Relaxed point defects in InBO3 (R-3c)

Each is one defect in a periodic cell, named by the atoms that it adds and removes. Nearby atoms may have rearranged, and its site needn't be the most stable one. Unless it was free, the lattice is the bulk crystal's, which may come from another functional.

Cu in place of one In atom (B16CuIn15O48, atomic moments summing to 1.9 μB), loosely relaxed in r2SCAN:
80
Lattice="-4.8409 -8.3846 0 -9.6817 0 0 -4.8409 -2.7949 -10.3409" pbc="T T T"
B -16.971 -9.825 -9.099
B -12.05 -9.795 -9.098
O -8.669 -9.832 -9.148
O -16.294 -8.615 -9.051
O -11.405 -8.582 -9.052
O -8.995 -6.788 -9.058
O -13.831 -6.739 -9.051
O -11.058 -5.588 -9.057
O -6.23 -5.593 -9.052
B -14.538 -5.545 -9.099
O -8.986 -4.402 -9.059
O -13.857 -4.345 -9.149
O -11.403 -2.606 -9.054
O -6.509 -2.6 -9.146
O -13.436 -9.812 -9.048
B -9.68 -5.592 -9.049
In -14.522 -8.39 -7.773
In -9.668 -8.413 -7.782
In -12.125 -4.187 -7.783
In -7.242 -4.172 -7.778
O -15.2 -9.986 -6.463
O -10.382 -9.997 -6.49
O -12.796 -8.175 -6.463
O -7.955 -8.182 -6.472
O -15.565 -6.999 -6.465
B -12.096 -6.987 -6.473
O -10.72 -6.995 -6.478
B -7.262 -6.987 -6.472
O -12.785 -5.789 -6.474
O -7.945 -5.79 -6.477
O -10.376 -3.991 -6.475
O -5.515 -3.997 -6.488
O -13.144 -2.782 -6.491
B -9.68 -2.803 -6.472
O -8.299 -2.804 -6.474
B -4.839 -2.798 -6.487
In -9.676 -5.59 -5.172
In -4.841 -5.591 -5.172
In -12.099 -1.4 -5.175
In -7.259 -1.404 -5.173
B -14.52 -8.387 -3.859
O -11.061 -8.381 -3.873
B -9.68 -8.383 -3.875
O -6.215 -8.403 -3.855
O -13.843 -7.188 -3.86
O -8.984 -7.195 -3.872
O -11.414 -5.395 -3.872
O -6.573 -5.396 -3.872
B -12.096 -4.198 -3.874
O -8.639 -4.189 -3.868
B -7.263 -4.198 -3.874
O -3.793 -4.186 -3.883
O -11.404 -3.002 -3.875
O -6.563 -3.009 -3.884
O -8.977 -1.188 -3.857
O -4.159 -1.199 -3.883
In -12.117 -7.01 -2.564
In -7.234 -6.991 -2.567
In -9.687 -2.775 -2.565
In -4.842 -2.799 -2.575
O -7.957 -8.58 -1.294
O -10.373 -6.784 -1.288
O -13.13 -5.591 -1.295
B -9.68 -5.594 -1.298
O -8.302 -5.599 -1.289
O -10.364 -4.397 -1.289
O -5.528 -4.447 -1.294
O -7.955 -2.602 -1.294
O -3.066 -2.57 -1.297
O -5.922 -1.373 -1.298
O -12.849 -8.585 -1.202
O -5.503 -6.84 -1.199
B -4.821 -5.64 -1.248
O -10.69 -1.353 -1.199
B -7.308 -1.39 -1.249
B -2.388 -1.361 -1.249
In -12.1 -4.198 -0.005
In -7.259 -4.195 -0.006
Cu -9.679 -0.002 -0.005
In -4.841 -0.002 -0.003

Cu in place of one In atom (B16CuIn15O48, charge +2), loosely relaxed in r2SCAN:
80
Lattice="-4.8409 -8.3846 0 -9.6817 0 0 -4.8409 -2.7949 -10.3409" pbc="T T T"
In -14.515 -11.177 -10.338
Cu -14.513 -2.796 -10.336
O -8.676 -9.843 -9.2
O -13.851 -4.335 -9.183
O -6.493 -2.602 -9.183
B -16.969 -9.856 -9.113
B -12.022 -9.78 -9.105
O -11.376 -8.578 -9.053
O -8.989 -6.794 -9.061
O -11.05 -5.581 -9.064
B -9.669 -5.592 -9.051
O -6.237 -5.573 -9.053
B -14.554 -5.533 -9.106
O -8.972 -4.401 -9.062
O -11.406 -2.629 -9.056
O -13.402 -9.819 -9.032
O -16.319 -8.637 -9.031
O -13.83 -6.709 -9.034
In -14.52 -8.383 -7.742
In -9.662 -8.393 -7.744
In -12.101 -4.196 -7.744
In -7.252 -4.188 -7.74
O -15.195 -9.986 -6.461
O -10.382 -9.997 -6.503
O -12.785 -8.178 -6.466
O -7.945 -8.188 -6.467
O -15.561 -6.998 -6.458
B -12.094 -6.985 -6.468
O -10.719 -6.987 -6.469
B -7.258 -6.991 -6.462
O -12.788 -5.793 -6.474
O -7.943 -5.798 -6.463
O -10.359 -3.989 -6.468
O -5.503 -3.999 -6.496
O -13.135 -2.771 -6.508
B -9.67 -2.798 -6.463
O -8.29 -2.796 -6.463
B -4.832 -2.796 -6.499
In -14.512 -5.591 -5.167
In -9.673 -5.591 -5.167
In -12.093 -1.399 -5.167
In -7.25 -1.396 -5.166
O -11.054 -8.383 -3.87
B -9.674 -8.383 -3.871
O -8.985 -7.193 -3.866
O -11.401 -5.383 -3.872
O -6.555 -5.39 -3.861
B -12.086 -4.19 -3.872
O -8.625 -4.195 -3.866
B -7.251 -4.197 -3.867
O -3.783 -4.184 -3.877
O -11.399 -2.993 -3.866
O -6.56 -3.005 -3.87
O -4.148 -1.194 -3.874
B -14.512 -8.386 -3.835
O -6.209 -8.41 -3.826
O -13.84 -7.183 -3.838
O -8.963 -1.186 -3.831
In -12.09 -6.994 -2.594
In -7.244 -6.982 -2.59
In -9.681 -2.792 -2.586
In -4.825 -2.796 -2.596
O -7.94 -8.554 -1.278
O -10.372 -6.781 -1.274
O -13.108 -5.609 -1.282
B -9.675 -5.589 -1.285
O -8.294 -5.602 -1.272
O -5.512 -4.473 -1.301
O -10.356 -4.388 -1.276
O -7.966 -2.605 -1.282
O -3.028 -2.545 -1.304
O -5.942 -1.361 -1.303
O -12.851 -8.579 -1.153
O -5.494 -6.848 -1.152
B -4.79 -5.65 -1.23
B -7.322 -1.401 -1.23
B -2.378 -1.326 -1.222
O -10.671 -1.337 -1.134
In -12.089 -4.195 0.001
In -7.254 -4.195 0.001

Cu in place of one In atom (B16CuIn15O48, charge -1, atomic moments summing to 1 μB), loosely relaxed in r2SCAN:
80
Lattice="-4.8409 -8.3846 0 -9.6817 0 0 -4.8409 -2.7949 -10.3409" pbc="T T T"
In -16.942 -6.99 -10.339
In -12.098 -6.99 -10.34
In -9.68 -2.798 -10.339
O -8.689 -9.853 -9.149
B -16.998 -9.83 -9.111
O -13.509 -9.766 -9.069
O -16.317 -8.621 -9.061
O -13.847 -6.769 -9.062
O -8.998 -6.793 -9.053
B -14.537 -5.562 -9.068
O -13.867 -4.375 -9.077
O -11.422 -2.613 -9.077
B -12.117 -9.793 -9.035
O -11.447 -8.579 -9.043
O -11.064 -5.602 -9.039
B -9.689 -5.6 -9.043
O -6.236 -5.612 -9.034
O -9.002 -4.409 -9.048
O -6.599 -2.576 -8.984
In -14.55 -8.384 -7.785
In -9.69 -8.44 -7.814
In -12.146 -4.194 -7.801
In -7.246 -4.176 -7.778
O -15.222 -9.99 -6.474
O -10.365 -9.99 -6.45
O -12.802 -8.186 -6.472
O -7.969 -8.186 -6.481
O -15.58 -7.001 -6.466
B -12.099 -6.999 -6.476
O -10.722 -7.007 -6.48
B -7.278 -6.993 -6.476
O -12.787 -5.801 -6.467
O -7.953 -5.792 -6.474
O -10.394 -3.993 -6.471
O -13.145 -2.794 -6.474
B -9.697 -2.805 -6.465
B -4.84 -2.801 -6.463
O -5.528 -3.992 -6.447
O -8.321 -2.81 -6.449
In -14.522 -5.594 -5.174
In -9.678 -5.594 -5.177
In -12.1 -1.399 -5.175
In -7.259 -1.4 -5.174
B -14.519 -8.384 -3.884
O -11.038 -8.375 -3.897
B -9.662 -8.38 -3.882
O -6.214 -8.392 -3.873
O -13.831 -7.193 -3.9
O -8.966 -7.192 -3.874
O -11.404 -5.393 -3.873
O -6.571 -5.384 -3.879
B -12.081 -4.193 -3.871
O -8.637 -4.179 -3.867
B -7.261 -4.187 -3.871
O -3.778 -4.184 -3.881
O -11.391 -3 -3.866
O -6.559 -2.999 -3.875
O -8.994 -1.195 -3.897
O -4.137 -1.195 -3.872
In -12.115 -7.011 -2.569
In -7.211 -6.991 -2.55
In -4.812 -2.801 -2.562
In -9.667 -2.742 -2.536
O -12.76 -8.61 -1.363
O -7.938 -8.573 -1.27
O -10.357 -6.776 -1.298
O -5.493 -6.809 -1.274
O -13.123 -5.572 -1.314
B -9.67 -5.585 -1.303
O -8.295 -5.583 -1.307
B -4.822 -5.621 -1.28
O -10.361 -4.391 -1.294
O -5.512 -4.414 -1.285
O -7.911 -2.607 -1.304
O -3.042 -2.564 -1.286
B -7.241 -1.393 -1.311
O -5.849 -1.42 -1.277
B -2.362 -1.355 -1.237
O -10.671 -1.332 -1.2
Cu -14.522 -8.385 -0.008

Cu in place of one In atom (B16CuIn15O48, charge +1, atomic moments summing to 1 μB), loosely relaxed in r2SCAN:
80
Lattice="-4.8409 -8.3846 0 -9.6817 0 0 -4.8409 -2.7949 -10.3409" pbc="T T T"
O -8.682 -9.849 -9.181
O -13.855 -4.357 -9.152
O -6.52 -2.603 -9.155
B -16.978 -9.842 -9.111
O -13.443 -9.811 -9.056
B -12.057 -9.796 -9.103
O -11.41 -8.587 -9.053
O -8.996 -6.8 -9.064
O -13.834 -6.747 -9.054
B -14.543 -5.557 -9.105
O -11.059 -5.596 -9.059
B -9.681 -5.601 -9.057
O -6.232 -5.598 -9.061
O -8.986 -4.41 -9.07
O -11.413 -2.617 -9.063
O -16.32 -8.629 -9.042
In -14.529 -8.389 -7.776
In -9.678 -8.413 -7.779
In -12.129 -4.199 -7.781
In -7.243 -4.185 -7.785
O -15.205 -9.991 -6.474
O -10.385 -10 -6.498
O -12.8 -8.182 -6.47
O -7.962 -8.19 -6.48
O -15.573 -7.007 -6.468
B -12.101 -6.993 -6.475
O -10.727 -6.999 -6.478
B -7.27 -6.995 -6.478
O -12.792 -5.797 -6.477
O -7.95 -5.798 -6.48
O -10.375 -3.995 -6.482
O -5.516 -4.002 -6.493
O -13.144 -2.783 -6.502
B -9.682 -2.806 -6.479
O -8.302 -2.806 -6.48
B -4.841 -2.802 -6.497
In -14.527 -5.596 -5.182
In -9.679 -5.597 -5.178
In -12.101 -1.405 -5.181
In -7.258 -1.405 -5.18
B -14.52 -8.392 -3.859
O -11.061 -8.392 -3.879
B -9.681 -8.39 -3.878
O -6.216 -8.41 -3.852
O -13.843 -7.192 -3.862
O -8.987 -7.201 -3.876
O -11.414 -5.398 -3.877
O -6.567 -5.397 -3.878
B -12.092 -4.201 -3.877
O -8.634 -4.193 -3.877
B -7.259 -4.202 -3.881
O -3.789 -4.191 -3.887
O -11.401 -3.005 -3.876
O -6.564 -3.012 -3.887
O -8.976 -1.194 -3.858
O -4.156 -1.204 -3.884
In -12.108 -7.013 -2.57
In -7.236 -6.989 -2.577
In -9.684 -2.785 -2.575
In -4.839 -2.802 -2.583
O -7.948 -8.579 -1.295
O -10.377 -6.784 -1.285
O -13.131 -5.6 -1.294
B -9.681 -5.594 -1.298
O -8.303 -5.599 -1.295
B -4.82 -5.64 -1.251
O -10.366 -4.395 -1.291
O -5.524 -4.448 -1.301
O -7.952 -2.605 -1.303
O -3.045 -2.566 -1.315
B -7.305 -1.396 -1.254
O -5.919 -1.383 -1.298
O -12.841 -8.588 -1.205
O -5.504 -6.842 -1.204
B -2.384 -1.354 -1.247
O -10.68 -1.345 -1.18
In -12.098 -4.199 -0.005
In -7.262 -4.2 -0.011
Cu -9.68 -0.01 -0.01
In -4.843 -0.006 -0.009

V in place of one In atom (B16In15O48V, charge +2), loosely relaxed in r2SCAN:
80
Lattice="-4.8409 -8.3846 0 -9.6817 0 0 -4.8409 -2.7949 -10.3409" pbc="T T T"
O -8.7 -9.944 -9.243
O -13.94 -4.265 -9.243
O -6.4 -2.57 -9.243
B -16.965 -9.855 -9.125
B -12.028 -9.771 -9.124
O -11.373 -8.577 -9.062
O -9.001 -6.796 -9.073
O -11.061 -5.576 -9.073
B -9.68 -5.591 -9.061
O -6.249 -5.567 -9.059
B -14.57 -5.537 -9.124
O -8.974 -4.403 -9.075
O -11.417 -2.634 -9.061
O -13.393 -9.838 -9.047
O -16.342 -8.639 -9.048
O -13.83 -6.687 -9.05
In -14.522 -8.387 -7.766
In -9.675 -8.363 -7.736
In -12.08 -4.211 -7.737
In -7.282 -4.204 -7.736
O -15.198 -9.983 -6.466
O -10.395 -10.003 -6.543
O -12.8 -8.177 -6.463
O -7.949 -8.199 -6.478
O -15.564 -7.005 -6.466
B -12.108 -6.987 -6.471
O -10.732 -6.981 -6.471
B -7.259 -7 -6.471
O -12.804 -5.79 -6.481
O -7.953 -5.811 -6.469
O -10.355 -3.988 -6.469
O -5.501 -4.007 -6.541
O -13.142 -2.767 -6.544
B -9.672 -2.794 -6.472
O -8.289 -2.79 -6.481
B -4.839 -2.798 -6.53
In -14.523 -5.591 -5.172
In -9.68 -5.59 -5.173
In -12.1 -1.402 -5.173
In -7.257 -1.402 -5.172
O -11.07 -8.393 -3.866
B -9.688 -8.391 -3.875
O -9.005 -7.196 -3.878
O -11.406 -5.374 -3.878
O -6.557 -5.396 -3.865
B -12.099 -4.185 -3.875
O -8.627 -4.205 -3.875
B -7.251 -4.198 -3.875
O -3.794 -4.181 -3.881
O -11.41 -2.985 -3.868
O -6.559 -3.008 -3.884
O -4.16 -1.201 -3.882
B -14.521 -8.386 -3.817
O -6.218 -8.418 -3.803
O -13.859 -7.177 -3.806
O -8.964 -1.181 -3.804
In -12.076 -6.98 -2.611
In -7.277 -6.972 -2.611
In -9.684 -2.824 -2.609
In -4.841 -2.798 -2.585
O -7.943 -8.551 -1.286
O -10.384 -6.782 -1.272
O -13.109 -5.619 -1.287
B -9.68 -5.593 -1.286
O -8.299 -5.61 -1.273
O -5.529 -4.499 -1.296
O -10.358 -4.388 -1.274
O -7.986 -2.608 -1.286
O -3.019 -2.546 -1.299
O -5.965 -1.348 -1.301
B -4.789 -5.649 -1.223
B -7.33 -1.415 -1.224
B -2.394 -1.331 -1.223
O -12.957 -8.616 -1.105
O -5.418 -6.921 -1.103
O -10.66 -1.241 -1.104
In -12.098 -4.195 -0.004
In -7.26 -4.194 -0.005
V -9.678 -0.003 -0.003
In -4.84 -0.003 -0.003

V in place of one In atom (B16In15O48V, atomic moments summing to 1.9 μB), loosely relaxed in r2SCAN:
80
Lattice="-4.8409 -8.3846 0 -9.6817 0 0 -4.8409 -2.7949 -10.3409" pbc="T T T"
B -16.967 -9.816 -9.087
B -12.06 -9.791 -9.086
O -8.668 -9.845 -9.135
O -16.29 -8.611 -9.053
O -11.407 -8.581 -9.052
O -8.995 -6.788 -9.061
O -13.83 -6.744 -9.053
B -14.536 -5.554 -9.086
O -11.058 -5.588 -9.059
B -9.68 -5.592 -9.052
O -8.988 -4.401 -9.062
O -13.869 -4.342 -9.134
O -11.404 -2.603 -9.052
O -6.501 -2.59 -9.132
O -13.442 -9.806 -9.05
O -6.228 -5.594 -9.049
In -14.524 -8.388 -7.778
In -9.666 -8.407 -7.781
In -12.12 -4.192 -7.784
In -7.248 -4.178 -7.783
O -15.202 -9.987 -6.465
O -10.38 -9.995 -6.488
O -12.796 -8.178 -6.466
O -7.952 -8.183 -6.474
O -15.564 -6.998 -6.466
B -12.097 -6.99 -6.474
O -10.72 -6.996 -6.478
B -7.261 -6.988 -6.474
O -12.787 -5.792 -6.476
O -7.944 -5.791 -6.476
O -10.374 -3.991 -6.474
O -5.517 -3.996 -6.486
O -13.143 -2.788 -6.49
B -9.68 -2.803 -6.473
O -8.299 -2.802 -6.476
B -4.838 -2.798 -6.483
In -14.521 -5.593 -5.173
In -9.678 -5.593 -5.174
In -12.103 -1.4 -5.175
In -7.257 -1.4 -5.175
B -14.52 -8.387 -3.864
O -11.06 -8.383 -3.87
B -9.679 -8.383 -3.874
O -6.215 -8.399 -3.858
O -13.84 -7.189 -3.861
O -8.985 -7.194 -3.873
O -11.414 -5.393 -3.872
O -6.571 -5.392 -3.871
B -12.097 -4.196 -3.874
O -8.64 -4.189 -3.87
B -7.263 -4.196 -3.873
O -3.794 -4.187 -3.881
O -11.405 -3.001 -3.873
O -6.565 -3.007 -3.882
O -8.98 -1.19 -3.859
O -4.157 -1.199 -3.881
In -12.11 -7.007 -2.563
In -7.241 -6.989 -2.563
In -9.691 -2.782 -2.562
In -4.837 -2.797 -2.573
O -7.956 -8.583 -1.295
O -10.373 -6.784 -1.286
O -13.131 -5.59 -1.298
B -9.679 -5.593 -1.294
O -8.302 -5.597 -1.287
B -4.824 -5.631 -1.261
O -10.366 -4.397 -1.286
O -5.528 -4.44 -1.293
O -7.952 -2.604 -1.294
O -3.069 -2.575 -1.293
B -7.299 -1.394 -1.26
O -5.917 -1.379 -1.295
B -2.392 -1.369 -1.26
O -12.857 -8.595 -1.215
O -5.49 -6.843 -1.214
O -10.691 -1.341 -1.213
In -9.68 -8.384 -0.003
In -12.098 -4.197 -0.001
In -7.261 -4.197 -0.005
V -9.68 -0.002 -0.004

V in place of one In atom (B16In15O48V, charge -2, atomic moments summing to 3.5 μB), loosely relaxed in r2SCAN:
80
Lattice="-4.8409 -8.3846 0 -9.6817 0 0 -4.8409 -2.7949 -10.3409" pbc="T T T"
B -16.959 -9.789 -9.07
O -13.472 -9.787 -9.067
B -12.087 -9.799 -9.069
O -8.637 -9.802 -9.062
O -16.256 -8.596 -9.069
O -11.422 -8.588 -9.06
O -13.832 -6.779 -9.069
O -8.993 -6.784 -9.062
B -14.515 -5.573 -9.069
O -11.053 -5.59 -9.062
B -9.679 -5.592 -9.062
O -6.215 -5.604 -9.056
O -13.845 -4.389 -9.062
O -8.99 -4.404 -9.064
O -11.401 -2.587 -9.057
O -6.555 -2.587 -9.06
In -14.519 -8.387 -7.782
In -9.672 -8.42 -7.788
In -12.132 -4.186 -7.787
In -7.235 -4.171 -7.787
O -15.21 -9.989 -6.483
O -10.368 -9.99 -6.47
O -12.788 -8.183 -6.484
O -7.95 -8.173 -6.476
O -15.564 -6.99 -6.484
B -12.092 -6.993 -6.489
O -10.716 -7.001 -6.492
B -7.261 -6.981 -6.488
O -12.778 -5.799 -6.476
O -7.942 -5.785 -6.491
O -10.381 -3.991 -6.492
O -5.526 -3.988 -6.469
O -13.145 -2.797 -6.471
B -9.687 -2.803 -6.488
O -8.31 -2.806 -6.477
B -4.839 -2.797 -6.478
In -14.521 -5.591 -5.174
In -9.68 -5.592 -5.173
In -12.101 -1.402 -5.174
In -7.258 -1.401 -5.175
B -14.52 -8.388 -3.868
O -11.049 -8.38 -3.871
B -9.673 -8.382 -3.859
O -6.214 -8.387 -3.875
O -13.833 -7.197 -3.877
O -8.978 -7.195 -3.856
O -11.418 -5.4 -3.856
O -6.58 -5.386 -3.871
B -12.098 -4.203 -3.859
O -8.643 -4.183 -3.855
B -7.267 -4.192 -3.859
O -3.795 -4.196 -3.863
O -11.408 -3.012 -3.87
O -6.572 -3.002 -3.863
O -8.991 -1.195 -3.876
O -4.149 -1.196 -3.864
In -12.122 -7.012 -2.557
In -7.229 -6.997 -2.557
In -9.688 -2.768 -2.557
In -4.839 -2.798 -2.569
O -12.805 -8.599 -1.287
O -7.958 -8.599 -1.289
O -10.369 -6.781 -1.283
O -5.514 -6.795 -1.285
O -13.146 -5.581 -1.291
B -9.68 -5.593 -1.285
O -8.306 -5.595 -1.286
B -4.845 -5.611 -1.278
O -10.366 -4.4 -1.286
O -5.527 -4.404 -1.278
O -7.936 -2.597 -1.287
O -3.103 -2.589 -1.278
O -10.722 -1.384 -1.285
B -7.272 -1.386 -1.278
O -5.887 -1.399 -1.28
B -2.399 -1.396 -1.277
In -9.68 -8.385 -0.004
In -12.098 -4.196 -0.005
In -7.261 -4.197 -0.004
V -9.68 -0.002 -0.003

V in place of one In atom (B16In15O48V, charge -1, atomic moments summing to 2.7 μB), relaxed in r2SCAN:
80
Lattice="-4.8409 -8.3846 0 -9.6817 0 0 -4.8409 -2.7949 -10.3409" pbc="T T T"
B -16.956 -9.788 -9.053
O -13.471 -9.789 -9.053
B -12.084 -9.798 -9.052
O -16.255 -8.591 -9.055
O -13.827 -6.779 -9.056
B -14.512 -5.572 -9.052
O -8.635 -9.804 -9.044
O -11.42 -8.584 -9.046
O -8.988 -6.784 -9.047
O -11.052 -5.592 -9.046
B -9.677 -5.592 -9.046
O -6.214 -5.606 -9.042
O -13.844 -4.386 -9.044
O -8.989 -4.4 -9.048
O -11.396 -2.587 -9.043
O -6.549 -2.586 -9.043
In -14.518 -8.387 -7.782
In -9.67 -8.419 -7.787
In -12.128 -4.185 -7.787
In -7.232 -4.174 -7.787
O -15.206 -9.988 -6.467
O -10.364 -9.989 -6.453
O -12.787 -8.183 -6.467
O -7.949 -8.172 -6.459
O -15.56 -6.99 -6.469
B -12.09 -6.993 -6.469
O -10.713 -7 -6.474
B -7.257 -6.982 -6.469
O -12.776 -5.797 -6.461
O -7.94 -5.784 -6.472
O -10.379 -3.991 -6.471
O -5.526 -3.988 -6.451
O -13.141 -2.799 -6.454
B -9.683 -2.802 -6.468
O -8.305 -2.806 -6.462
B -4.835 -2.797 -6.459
In -14.517 -5.591 -5.173
In -9.676 -5.591 -5.17
In -12.098 -1.4 -5.172
In -7.256 -1.399 -5.173
B -14.517 -8.386 -3.888
O -11.048 -8.377 -3.885
B -9.671 -8.381 -3.878
O -6.212 -8.385 -3.892
O -13.828 -7.195 -3.896
O -8.975 -7.192 -3.876
O -11.414 -5.4 -3.875
O -6.576 -5.386 -3.886
B -12.096 -4.202 -3.877
O -8.64 -4.183 -3.873
B -7.263 -4.191 -3.878
O -3.793 -4.193 -3.877
O -11.404 -3.01 -3.887
O -6.566 -3.001 -3.879
O -8.989 -1.195 -3.893
O -4.147 -1.196 -3.879
In -12.121 -7.01 -2.56
In -7.226 -6.998 -2.562
In -9.682 -2.766 -2.56
In -4.835 -2.797 -2.569
O -12.804 -8.598 -1.304
O -7.958 -8.597 -1.303
O -10.364 -6.784 -1.298
O -5.509 -6.797 -1.303
O -13.14 -5.577 -1.304
B -9.677 -5.592 -1.301
O -8.301 -5.592 -1.3
B -4.841 -5.611 -1.295
O -10.365 -4.4 -1.3
O -5.527 -4.404 -1.291
O -7.932 -2.6 -1.301
O -3.099 -2.592 -1.291
O -10.718 -1.38 -1.303
B -7.269 -1.385 -1.294
O -5.882 -1.395 -1.293
B -2.397 -1.395 -1.294
In -12.096 -4.195 -0.003
In -7.257 -4.194 -0.003
V -9.677 -0.002 -0.004
In -4.836 -0.001 -0.002

V in place of one In atom (B16In15O48V, charge +1, atomic moments summing to 0.9 μB), loosely relaxed in r2SCAN:
80
Lattice="-4.8409 -8.3846 0 -9.6817 0 0 -4.8409 -2.7949 -10.3409" pbc="T T T"
O -8.686 -9.887 -9.198
O -13.927 -4.273 -9.206
O -6.466 -2.596 -9.179
B -16.966 -9.837 -9.108
B -12.045 -9.79 -9.098
O -11.394 -8.584 -9.061
O -9.004 -6.793 -9.073
O -11.061 -5.576 -9.065
B -9.68 -5.59 -9.058
B -14.556 -5.535 -9.113
O -8.98 -4.402 -9.066
O -11.408 -2.618 -9.052
O -13.422 -9.821 -9.037
O -16.313 -8.626 -9.049
O -13.818 -6.693 -9.045
O -6.238 -5.585 -9.05
In -14.521 -8.379 -7.774
In -9.666 -8.395 -7.771
In -12.1 -4.199 -7.757
In -7.261 -4.182 -7.766
O -15.194 -9.98 -6.461
O -10.39 -10.001 -6.514
O -12.796 -8.173 -6.462
O -7.953 -8.189 -6.477
O -15.562 -7.003 -6.462
B -12.098 -6.985 -6.475
O -10.722 -6.988 -6.482
B -7.259 -6.993 -6.474
O -12.789 -5.785 -6.477
O -7.945 -5.798 -6.475
O -10.363 -3.985 -6.468
O -5.501 -4.005 -6.517
O -13.141 -2.768 -6.523
B -9.673 -2.795 -6.467
O -8.291 -2.797 -6.471
B -4.837 -2.797 -6.509
In -16.937 -9.781 -5.177
In -14.517 -5.595 -5.175
In -9.677 -5.591 -5.174
In -7.257 -1.4 -5.172
O -11.061 -8.386 -3.876
B -9.679 -8.389 -3.879
O -8.989 -7.198 -3.878
O -11.407 -5.386 -3.871
O -6.563 -5.397 -3.87
B -12.093 -4.191 -3.873
O -8.632 -4.197 -3.865
B -7.256 -4.198 -3.871
O -3.79 -4.179 -3.884
O -11.402 -2.993 -3.869
O -6.556 -3.011 -3.884
O -4.157 -1.204 -3.887
B -14.517 -8.385 -3.838
O -6.213 -8.416 -3.823
O -13.852 -7.178 -3.829
O -8.965 -1.182 -3.832
In -12.092 -7.004 -2.584
In -7.252 -6.985 -2.588
In -9.681 -2.789 -2.577
In -4.838 -2.8 -2.565
O -7.943 -8.564 -1.296
O -10.373 -6.781 -1.281
O -13.114 -5.6 -1.298
B -9.672 -5.593 -1.289
O -8.292 -5.607 -1.281
O -5.534 -4.492 -1.303
O -10.35 -4.39 -1.274
O -7.963 -2.598 -1.285
O -3.038 -2.557 -1.3
O -5.933 -1.359 -1.309
O -12.889 -8.587 -1.167
B -4.796 -5.65 -1.234
B -7.31 -1.393 -1.249
B -2.386 -1.345 -1.239
O -5.425 -6.912 -1.141
O -10.666 -1.296 -1.15
In -12.099 -4.193 -0.001
In -7.253 -4.192 -0.006
V -9.677 -0.002 -0.001
In -4.835 -0.005 -0.006

Co in place of one B atom (B15CoIn16O48), loosely relaxed in r2SCAN:
80
Lattice="-4.8409 -8.3846 0 -9.6817 0 0 -4.8409 -2.7949 -10.3409" pbc="T T T"
O -11.382 -8.568 -9.085
O -8.96 -6.763 -9.087
O -11.055 -5.629 -9.087
B -9.681 -5.591 -9.115
O -6.252 -5.575 -9.083
O -9.026 -4.382 -9.089
O -11.407 -2.629 -9.082
B -16.952 -9.845 -8.984
O -13.417 -9.799 -9.035
B -12.043 -9.761 -8.984
O -16.298 -8.635 -9.039
O -13.85 -6.722 -9.037
B -14.57 -5.55 -8.983
O -8.678 -9.9 -8.865
O -13.913 -4.303 -8.867
O -6.449 -2.569 -8.868
In -14.522 -8.386 -7.736
In -9.686 -8.227 -7.717
In -11.959 -4.268 -7.718
In -7.396 -4.277 -7.718
Co -4.839 -2.797 -7.524
O -15.222 -9.989 -6.478
O -10.309 -9.801 -6.521
O -12.781 -8.19 -6.48
O -7.92 -8.213 -6.471
O -15.561 -6.977 -6.48
O -12.834 -5.805 -6.473
O -5.72 -4.03 -6.521
O -13.011 -2.942 -6.523
O -8.289 -2.752 -6.473
B -12.136 -6.982 -6.444
B -7.247 -7.022 -6.443
O -10.758 -6.907 -6.434
O -8 -5.864 -6.431
O -10.282 -3.998 -6.43
B -9.657 -2.767 -6.443
In -4.867 -5.465 -5.231
In -2.515 -1.484 -5.231
In -7.138 -1.436 -5.231
In -9.681 -5.591 -5.12
B -14.522 -8.384 -3.944
O -11.053 -8.386 -3.875
B -9.679 -8.39 -3.856
O -6.221 -8.441 -3.918
O -13.879 -7.161 -3.922
O -8.991 -7.197 -3.86
O -11.417 -5.385 -3.861
O -6.572 -5.381 -3.876
B -12.106 -4.191 -3.857
O -8.633 -4.19 -3.859
B -7.256 -4.189 -3.856
O -11.416 -3.003 -3.878
O -8.941 -1.169 -3.919
O -3.797 -4.207 -3.821
O -6.583 -2.992 -3.823
O -4.138 -1.188 -3.821
In -12.149 -6.997 -2.638
In -7.228 -7.025 -2.639
In -4.84 -2.796 -2.58
In -9.664 -2.75 -2.639
O -12.78 -8.574 -1.29
O -10.395 -6.768 -1.324
O -5.546 -6.782 -1.29
B -9.68 -5.591 -1.338
O -8.304 -5.621 -1.326
B -4.848 -5.589 -1.279
O -10.343 -4.383 -1.327
O -5.53 -4.399 -1.282
O -3.106 -2.592 -1.281
O -10.716 -1.415 -1.292
B -7.254 -1.392 -1.278
O -5.884 -1.396 -1.284
B -2.417 -1.407 -1.278
O -7.906 -8.577 -1.241
O -13.154 -5.633 -1.244
O -7.981 -2.561 -1.241
In -14.521 -8.385 -0.087
In -9.679 -8.336 -0.032
In -12.059 -4.22 -0.033
In -7.304 -4.216 -0.032
